Relaxed crystal structures

Sc2InTe (P63/mmc), relaxed in r2SCAN:
{"group": "P6_3/mmc", "cell": {"a": 3.932, "c": 15.263}, "sites": [["Sc", "4f", "1/3", "2/3", 0.6197], ["In", "2c", "1/3", "2/3", 0.25], ["Te", "2a", 0, 0, 0]]}

Y2InS (P63/mmc), relaxed in r2SCAN:
{"group": "P6_3/mmc", "cell": {"a": 3.843, "c": 15.791}, "sites": [["Y", "4f", "1/3", "2/3", 0.601], ["In", "2c", "1/3", "2/3", 0.25], ["S", "2a", 0, 0, 0]]}

Y2InSe (P63/mmc), relaxed in r2SCAN:
{"group": "P6_3/mmc", "cell": {"a": 3.954, "c": 15.883}, "sites": [["Y", "4f", "1/3", "2/3", 0.6085], ["In", "2c", "1/3", "2/3", 0.25], ["Se", "2a", 0, 0, 0]]}

Y4TlInSe2 (P-6m2), relaxed in r2SCAN:
{"group": "P-6m2", "cell": {"a": 3.964, "c": 15.81}, "sites": [["In", "1c", "1/3", "2/3", 0], ["Tl", "1f", "2/3", "1/3", 0.5], ["Y", "2h", "1/3", "2/3", 0.359], ["Y", "2i", "2/3", "1/3", 0.142], ["Se", "2g", 0, 0, 0.2509]]}
